Relaxed structures from a DFT study of a free-standing (100) film of 6 cation layers cut from polar orthorhombic (Pca21) HfO2; polar axis c, 1×2 cell, bare, doped with 1 Si for Hf per 51 Å² cell

They can include metastable forms, forms that only their symmetry keeps from distorting, and reference structures, such as a clean host or a free molecule. Many lattices were held, and may come from another functional. Learned potentials proposed many of the starting structures, and made any amorphous part.

A film (23 Hf, 48 O and 1 Si atoms), relaxed in r2SCAN+rVV10:
72
Lattice="5.0147 0 0 0 10.0762 0 0 0 29.3" pbc="T T F"
O 2.456 2.465 7.029
O 2.46 7.509 7.016
O 0.006 0.121 7.214
O 0.007 5.158 7.199
Hf 1.269 3.75 7.953
Hf 1.275 8.786 7.954
Hf 3.699 1.296 8.138
Hf 3.701 6.336 8.123
O 4.774 2.849 8.831
O 4.778 7.884 8.83
O 2.389 5.012 9.051
O 2.387 10.049 9.065
O 2.365 2.507 9.623
O 2.367 7.547 9.601
O 4.745 0.41 9.935
O 4.748 5.441 9.914
Hf 3.682 3.777 10.536
Hf 3.676 8.814 10.538
Hf 1.29 6.314 10.835
Hf 1.289 1.275 10.86
O 0.28 8.032 11.448
O 0.28 2.994 11.452
O 2.641 5.037 11.804
O 2.642 10.074 11.828
O 2.655 2.522 12.21
O 2.658 7.565 12.167
O 0.285 0.5 12.612
O 0.288 5.529 12.579
Hf 1.307 3.78 13.171
Hf 1.315 8.823 13.169
Hf 3.666 1.267 13.518
Hf 3.671 6.311 13.468
O 4.684 3.019 14.077
O 4.684 8.065 14.066
O 2.311 0.011 14.508
O 2.32 5.05 14.452
O 2.319 7.577 14.766
O 2.316 2.523 14.853
O 4.677 5.523 15.198
O 4.675 0.524 15.271
Hf 3.683 3.775 15.805
Hf 3.647 8.842 15.807
Hf 1.311 6.306 16.049
Hf 1.309 1.27 16.196
O 0.258 8.033 16.687
O 0.286 3.024 16.755
O 2.645 5.058 17.018
O 2.629 10.056 17.145
O 2.607 7.542 17.42
O 2.63 2.484 17.596
O 0.329 5.538 17.801
O 0.262 0.44 17.904
Hf 1.246 8.787 18.448
Hf 1.287 3.857 18.488
Hf 3.683 6.277 18.629
Hf 3.68 1.214 18.878
O 4.613 7.972 19.308
O 4.93 2.769 19.484
O 2.875 4.664 19.458
O 2.402 9.903 19.73
O 2.247 7.255 20.185
O 0.255 5.261 20.384
O 2.622 2.324 20.491
O 4.801 0.168 20.589
Hf 3.887 3.849 21.135
Hf 3.701 8.647 21.141
Si 1.286 6.279 21.23
Hf 1.323 1.116 21.423
O 2.42 5.318 21.938
O 0.204 7.367 21.871
O 0.112 2.606 22.134
O 2.48 9.799 22.284

A film (23 Hf, 48 O and 1 Si atoms), relaxed in r2SCAN+rVV10:
72
Lattice="5.0147 0 0 0 10.0762 0 0 0 29.3" pbc="T T F"
O 2.788 2.408 6.999
O 2.796 7.458 7.003
O 0.34 5.09 7.142
O 0.335 0.045 7.156
Hf 1.6 3.699 7.918
Hf 1.603 8.738 7.928
Hf 4.037 1.232 8.089
Hf 4.044 6.271 8.084
O 0.116 2.761 8.806
O 0.127 7.794 8.823
O 2.744 4.946 9
O 2.737 9.986 9.023
O 2.726 2.438 9.601
O 2.734 7.477 9.605
O 0.099 0.303 9.848
O 0.106 5.334 9.83
Hf 4.039 3.714 10.515
Hf 4.038 8.755 10.527
Hf 1.614 1.204 10.797
Hf 1.606 6.245 10.787
O 0.612 2.869 11.429
O 0.603 7.904 11.447
O 2.94 4.982 11.741
O 2.944 10.019 11.771
O 3.03 2.479 12.181
O 3.019 7.524 12.187
O 0.506 0.282 12.493
O 0.504 5.32 12.469
Hf 1.679 3.736 13.119
Hf 1.682 8.782 13.137
Hf 4.013 6.242 13.447
Hf 4.005 1.197 13.473
O 0.377 2.565 14.084
O 0.37 7.622 14.099
O 2.514 5.159 14.403
O 2.495 0.116 14.455
O 2.826 2.648 14.801
O 2.834 7.701 14.836
O 4.875 0.305 15.223
O 4.901 5.343 15.165
Hf 1.36 1.574 15.784
Hf 1.332 6.648 15.773
Hf 3.607 4.097 16.08
Hf 3.596 9.133 16.166
O 0.104 2.84 16.688
O 0.087 7.87 16.761
O 2.086 5.171 16.998
O 2.093 0.15 17.109
O 2.52 2.658 17.499
O 2.472 7.706 17.53
O 4.418 4.96 17.842
O 4.471 10 17.95
Hf 0.983 3.786 18.387
Hf 0.966 8.76 18.534
Hf 3.291 1.263 18.817
Hf 3.204 6.238 18.776
O 4.908 2.41 19.352
O 4.696 7.461 19.426
O 1.513 5.404 19.467
O 1.825 0.185 19.731
O 2.247 2.906 20.295
O 2.03 7.733 20.335
O 3.998 5.158 20.536
O 4.24 0.372 20.652
Hf 0.562 6.402 21.11
Hf 0.627 1.701 21.209
Si 3.077 4.004 21.323
Hf 2.981 9.16 21.432
O 4.223 3.013 21.987
O 1.884 4.909 22.008
O 4.405 7.784 22.049
O 1.746 0.407 22.301

A film (23 Hf, 48 O and 1 Si atoms), relaxed in r2SCAN+rVV10:
72
Lattice="5.0147 0 0 0 10.0762 0 0 0 29.4" pbc="T T F"
O 4.861 1.087 7.008
O 4.863 6.127 6.998
O 2.321 3.409 7.232
O 2.324 8.455 7.229
Hf 1.099 4.889 7.907
Hf 1.101 9.927 7.913
Hf 3.643 7.267 8.143
Hf 3.64 2.227 8.15
O 4.875 3.668 8.764
O 4.878 8.704 8.768
O 2.547 0.687 9.076
O 2.549 5.726 9.063
O 0.057 1.041 9.625
O 0.058 6.08 9.612
O 2.738 3.062 9.984
O 2.739 8.103 9.977
Hf 3.954 4.617 10.517
Hf 3.951 9.654 10.524
Hf 1.456 1.837 10.904
Hf 1.452 6.882 10.892
O 0.218 3.369 11.413
O 0.218 8.411 11.416
O 2.512 0.284 11.846
O 2.507 5.325 11.831
O 4.994 5.756 12.23
O 4.998 0.717 12.253
O 2.29 2.668 12.698
O 2.286 7.711 12.682
Hf 1.057 4.232 13.177
Hf 1.057 9.267 13.191
Hf 3.57 1.418 13.595
Hf 3.566 6.458 13.574
O 4.807 2.967 14.086
O 4.793 8.014 14.079
O 2.497 4.92 14.516
O 2.497 9.958 14.542
O 0.016 0.321 14.925
O 0.004 5.356 14.882
O 2.729 7.31 15.348
O 2.755 2.25 15.39
Hf 3.984 3.805 15.859
Hf 3.945 8.863 15.861
Hf 1.438 6.062 16.215
Hf 1.463 1.001 16.281
O 0.255 2.575 16.797
O 0.201 7.614 16.759
O 2.53 4.553 17.131
O 2.516 9.531 17.203
O 0.031 4.95 17.579
O 0.002 10.008 17.65
O 2.243 6.895 18.005
O 2.317 1.83 18.054
Hf 1.151 3.421 18.567
Hf 1.06 8.445 18.554
Hf 3.586 5.684 18.821
Hf 3.62 0.66 19
O 4.666 7.289 19.423
O 4.882 2.2 19.543
O 2.837 4.008 19.588
O 2.463 9.247 19.833
O 0.311 4.647 20.382
O 4.966 9.554 20.463
O 2.471 6.508 20.629
O 2.719 1.607 20.766
Hf 3.903 3.167 21.252
Hf 3.8 7.957 21.255
Si 1.347 5.542 21.417
Hf 1.39 0.408 21.555
O 0.245 6.631 22.028
O 2.351 4.438 22.121
O 0.15 1.885 22.206
O 2.609 9.122 22.402

A film (23 Hf, 48 O and 1 Si atoms), relaxed in r2SCAN+rVV10:
72
Lattice="5.0147 0 0 0 10.0762 0 0 0 29.2" pbc="T T F"
O 2.43 2.261 6.985
O 2.459 7.344 7.012
O 5.011 4.975 7.149
O 4.994 9.988 7.17
Hf 1.249 3.56 7.906
Hf 1.254 8.607 7.939
Hf 3.681 1.104 8.091
Hf 3.7 6.145 8.093
O 4.755 2.651 8.789
O 4.796 7.669 8.851
O 2.398 4.814 8.971
O 2.374 9.866 9.034
O 2.338 2.326 9.578
O 2.373 7.353 9.616
O 4.746 0.194 9.875
O 4.758 5.223 9.86
Hf 3.641 3.602 10.496
Hf 3.675 8.632 10.527
Hf 1.272 1.085 10.804
Hf 1.232 6.155 10.821
O 0.2 2.751 11.432
O 0.237 7.835 11.499
O 2.575 4.864 11.727
O 2.629 9.906 11.771
O 2.596 2.346 12.166
O 2.638 7.41 12.219
O 0.262 0.275 12.55
O 0.199 5.294 12.514
Hf 1.23 3.588 13.123
Hf 1.336 8.681 13.2
Hf 3.672 1.112 13.442
Hf 3.648 6.125 13.464
O 4.61 2.843 14.075
O 4.904 7.678 14.212
O 2.235 4.913 14.344
O 2.428 9.896 14.443
O 2.202 2.367 14.797
O 2.496 7.409 14.872
O 4.799 0.255 15.113
O 4.604 5.265 15.187
Hf 3.496 3.632 15.796
Hf 1.162 6.227 15.924
Hf 3.795 8.706 15.858
Hf 1.241 1.152 16.177
O 0.518 7.987 16.747
O 4.866 2.562 16.803
O 2.318 4.907 16.892
O 2.659 9.98 17.037
O 2.391 2.527 17.546
O 3.026 7.486 17.646
O 0.227 0.209 17.804
O 0.081 5.546 17.768
Hf 1.509 8.845 18.503
Hf 3.872 1.464 18.565
Si 4.03 6.522 18.568
Hf 1.465 4.154 18.651
O 0.043 2.858 19.417
O 3.038 5.462 19.364
O 5.008 7.575 19.401
O 2.451 0.337 19.561
O 2.507 3.019 20.217
O 2.367 8.033 20.309
O 4.884 0.421 20.367
O 0.486 5.164 20.393
Hf 1.211 1.7 21.118
Hf 3.861 4.233 21.118
Hf 1.214 6.762 21.286
Hf 3.588 9.331 21.269
O 4.986 2.898 22.101
O 2.705 5.581 22.052
O 4.9 8.01 22.103
O 2.39 0.498 22.215

A film (23 Hf, 48 O and 1 Si atoms), relaxed in r2SCAN+rVV10:
72
Lattice="5.0147 0 0 0 10.0762 0 0 0 29.2" pbc="T T F"
O 2.364 2.39 7.035
O 2.323 7.364 6.981
O 4.917 0.022 7.158
O 4.888 5.018 7.187
Hf 1.151 8.67 7.905
Hf 1.15 3.646 7.96
Hf 3.606 1.184 8.109
Hf 3.573 6.218 8.098
O 4.647 7.769 8.779
O 4.699 2.708 8.882
O 2.305 9.922 8.964
O 2.264 4.906 9.06
O 2.274 2.391 9.642
O 2.231 7.439 9.569
O 4.657 0.265 9.874
O 4.635 5.315 9.892
Hf 3.569 3.676 10.549
Hf 3.534 8.716 10.494
Hf 1.121 1.202 10.842
Hf 1.174 6.201 10.81
O 0.114 7.881 11.411
O 0.127 2.884 11.532
O 2.464 9.979 11.724
O 2.527 4.945 11.805
O 2.503 7.459 12.145
O 2.529 2.452 12.255
O 0.096 0.347 12.534
O 0.16 5.406 12.563
Hf 1.134 8.708 13.11
Hf 1.22 3.728 13.226
Hf 3.555 6.228 13.448
Hf 3.556 1.178 13.495
O 4.483 7.982 14.025
O 4.808 2.718 14.254
O 2.146 10.03 14.35
O 2.292 4.952 14.487
O 2.079 7.484 14.754
O 2.395 2.453 14.907
O 4.683 5.34 15.115
O 4.524 0.325 15.235
Hf 3.376 8.762 15.746
Hf 3.69 3.728 15.906
Hf 1.068 1.308 15.998
Hf 1.171 6.209 16.13
O 4.729 7.617 16.676
O 0.417 3.075 16.813
O 2.266 10.053 16.919
O 2.618 5.04 17.074
O 2.265 7.663 17.459
O 2.894 2.5 17.69
O 0.045 0.63 17.853
O 0.253 5.42 17.868
Hf 3.776 6.666 18.415
Si 3.93 1.575 18.615
Hf 1.426 3.944 18.66
Hf 1.46 9.277 18.668
O 4.97 8.027 19.28
O 4.837 2.688 19.437
O 3.009 0.476 19.46
O 2.796 5.304 19.59
O 2.565 7.915 20.129
O 0.572 0.088 20.439
O 2.367 2.92 20.41
O 0.413 5.038 20.402
Hf 4.088 8.972 21.072
Hf 3.976 3.923 21.182
Hf 1.635 6.38 21.178
Hf 1.567 1.436 21.431
O 0.211 7.614 21.959
O 2.929 0.161 22.153
O 0.089 2.593 22.178
O 2.871 5.262 22.219

A film (23 Hf, 48 O and 1 Si atoms), relaxed in r2SCAN+rVV10:
72
Lattice="5.0147 0 0 0 10.0762 0 0 0 29.3" pbc="T T F"
O 2.608 1.77 7.01
O 2.615 6.817 7.017
O 0.139 4.484 7.222
O 0.132 9.511 7.226
Hf 1.363 3.016 7.915
Hf 1.363 8.054 7.925
Hf 3.836 0.628 8.146
Hf 3.843 5.67 8.148
O 2.6 4.241 8.777
O 2.591 9.282 8.794
O 4.931 2.161 9.056
O 4.94 7.2 9.077
O 2.41 1.824 9.629
O 2.421 6.863 9.637
O 4.767 4.815 9.963
O 4.761 9.855 9.967
Hf 3.538 3.282 10.523
Hf 3.532 8.326 10.54
Hf 1.017 1.008 10.897
Hf 1.02 6.046 10.896
O 2.281 4.54 11.44
O 2.274 9.579 11.461
O 4.971 2.547 11.813
O 4.973 7.59 11.838
O 2.47 2.143 12.256
O 2.479 7.181 12.266
O 0.139 0.144 12.668
O 0.169 5.2 12.668
Hf 1.426 3.678 13.199
Hf 1.39 8.691 13.206
Hf 3.888 1.397 13.568
Hf 3.919 6.46 13.586
O 2.692 4.92 14.147
O 2.591 9.983 14.163
O 5.001 2.896 14.459
O 4.959 8.006 14.528
O 2.507 2.55 14.931
O 2.452 7.543 14.941
O 4.823 5.598 15.306
O 4.711 0.549 15.359
Hf 3.621 4.07 15.892
Hf 3.494 9.076 15.899
Hf 1.058 1.759 16.155
Hf 1.05 6.814 16.306
O 2.19 0.228 16.871
O 0.272 3.425 16.947
O 2.358 5.278 16.913
O 4.909 8.305 17.17
O 2.753 2.786 17.69
O 2.392 7.983 17.663
O 0.103 5.829 17.939
O 0.043 1.06 17.982
Hf 1.309 4.302 18.59
Si 3.848 1.97 18.68
Hf 1.375 9.62 18.7
Hf 3.827 7.063 18.807
O 2.959 0.789 19.437
O 4.626 3.181 19.499
O 2.491 5.715 19.557
O 0.075 8.353 19.698
O 2.556 8.378 20.323
O 2.124 3.351 20.394
O 0.437 0.618 20.528
O 4.928 5.844 20.498
Hf 3.618 4.533 21.207
Hf 3.904 9.611 21.249
Hf 1.237 7.099 21.287
Hf 1.241 2.053 21.555
O 2.732 0.848 22.22
O 4.811 3.266 22.24
O 2.448 5.805 22.212
O 0.028 8.335 22.29

A film (23 Hf, 48 O and 1 Si atoms), relaxed in r2SCAN+rVV10:
72
Lattice="5.0147 0 0 0 10.0762 0 0 0 29.2" pbc="T T F"
O 2.086 2.773 6.983
O 2.057 7.732 6.994
O 4.748 0.27 7.132
O 4.719 5.259 7.154
Hf 3.337 1.523 7.876
Hf 3.312 6.501 7.901
Hf 0.916 3.985 8.106
Hf 0.909 9.02 8.062
O 4.566 2.705 8.847
O 4.518 7.762 8.777
O 2.414 0.081 8.923
O 2.379 5.123 9.023
O 2.138 2.609 9.601
O 2.055 7.666 9.65
O 0.055 9.978 9.837
O 4.992 4.979 9.863
Hf 3.535 8.798 10.469
Hf 3.552 3.718 10.575
Hf 1.252 1.201 10.781
Hf 1.118 6.288 10.832
O 4.826 2.431 11.539
O 4.56 7.437 11.494
O 2.886 0.267 11.589
O 2.633 5.227 11.756
O 2.413 2.632 12.179
O 2.148 7.876 12.386
O 0.419 0.079 12.504
O 0.167 5.264 12.47
Hf 3.788 1.315 13.233
Hf 1.355 3.906 13.304
Hf 3.781 6.516 13.296
Si 1.273 8.972 13.293
O 0.09 8.079 14.033
O 4.834 2.895 14.055
O 2.315 9.882 14.248
O 2.573 5.04 14.404
O 2.492 2.436 14.746
O 2.806 7.412 14.936
O 4.723 0.508 15.034
O 4.994 5.404 15.034
Hf 3.827 3.772 15.711
Hf 3.879 8.861 15.789
Hf 1.368 1.243 15.983
Hf 1.502 6.28 16.05
O 0.406 2.952 16.647
O 0.442 7.971 16.641
O 2.691 10.06 16.95
O 2.827 5.02 17.033
O 2.754 2.485 17.407
O 2.782 7.549 17.529
O 0.292 0.353 17.654
O 0.426 5.458 17.75
Hf 1.436 3.772 18.381
Hf 1.408 8.815 18.379
Hf 3.806 1.244 18.662
Hf 3.841 6.253 18.706
O 4.92 2.853 19.304
O 4.947 7.873 19.346
O 2.529 4.981 19.621
O 2.522 10.032 19.572
O 2.549 2.453 20.17
O 2.586 7.474 20.247
O 4.958 0.261 20.333
O 4.951 5.299 20.401
Hf 3.855 3.768 21.106
Hf 3.885 8.805 21.106
Hf 1.422 1.188 21.251
Hf 1.432 6.224 21.296
O 0.154 2.573 22.021
O 0.175 7.634 22.055
O 2.616 4.928 22.217
O 2.63 10 22.176

A film (23 Hf, 48 O and 1 Si atoms), relaxed in r2SCAN+rVV10:
72
Lattice="5.0147 0 0 0 10.0762 0 0 0 29.2" pbc="T T F"
O 2.24 2.995 7.026
O 4.793 5.404 6.986
O 4.905 0.517 7.073
O 2.27 7.972 7.078
Hf 3.555 1.756 7.875
Hf 3.552 6.659 7.902
Hf 1.014 4.218 8.046
Hf 1.082 9.276 8.058
O 4.662 8.039 8.785
O 2.51 0.435 8.926
O 4.672 3.001 8.902
O 2.222 5.579 8.93
O 4.775 5.447 9.613
O 0.107 0.298 9.735
O 2.191 3.04 9.704
O 2.084 8.122 9.751
Hf 3.671 9.154 10.451
Hf 1.068 6.615 10.639
Hf 3.675 4.061 10.672
Hf 1.334 1.525 10.768
O 4.556 7.696 11.471
O 2.913 0.528 11.599
O 4.897 2.702 11.562
O 2.435 5.493 11.662
O 4.913 5.334 12.168
O 2.474 2.892 12.293
O 0.423 0.257 12.411
O 2.135 8.039 12.45
Hf 1.24 4.228 13.169
Hf 3.708 6.747 13.223
Hf 3.795 1.525 13.277
Si 1.24 9.173 13.264
O 0.043 8.265 13.974
O 4.962 3.021 14.056
O 2.299 10.042 14.234
O 2.63 5.17 14.29
O 0.094 5.527 14.739
O 4.767 0.611 14.944
O 2.66 2.503 14.943
O 2.839 7.503 15.016
Hf 3.97 4.01 15.64
Hf 3.96 9.035 15.747
Hf 1.413 1.287 15.986
Hf 1.527 6.309 16.009
O 0.181 2.779 16.647
O 0.288 7.823 16.595
O 2.522 9.867 16.943
O 2.567 4.789 16.953
O 0.071 5.202 17.411
O 0.039 0.111 17.476
O 2.374 2.178 17.714
O 2.464 7.238 17.719
Hf 1.12 3.664 18.348
Hf 1.151 8.692 18.364
Hf 3.627 0.948 18.681
Hf 3.66 5.957 18.692
O 4.882 2.427 19.304
O 4.914 7.448 19.299
O 2.528 4.511 19.583
O 2.552 9.549 19.587
O 0.028 4.817 20.172
O 0.048 9.848 20.199
O 2.671 1.906 20.423
O 2.686 6.942 20.412
Hf 3.936 3.305 21.095
Hf 3.944 8.345 21.095
Hf 1.459 0.67 21.32
Hf 1.46 5.71 21.295
O 0.218 2.111 22.033
O 0.224 7.141 22.026
O 2.701 4.466 22.206
O 2.709 9.496 22.214
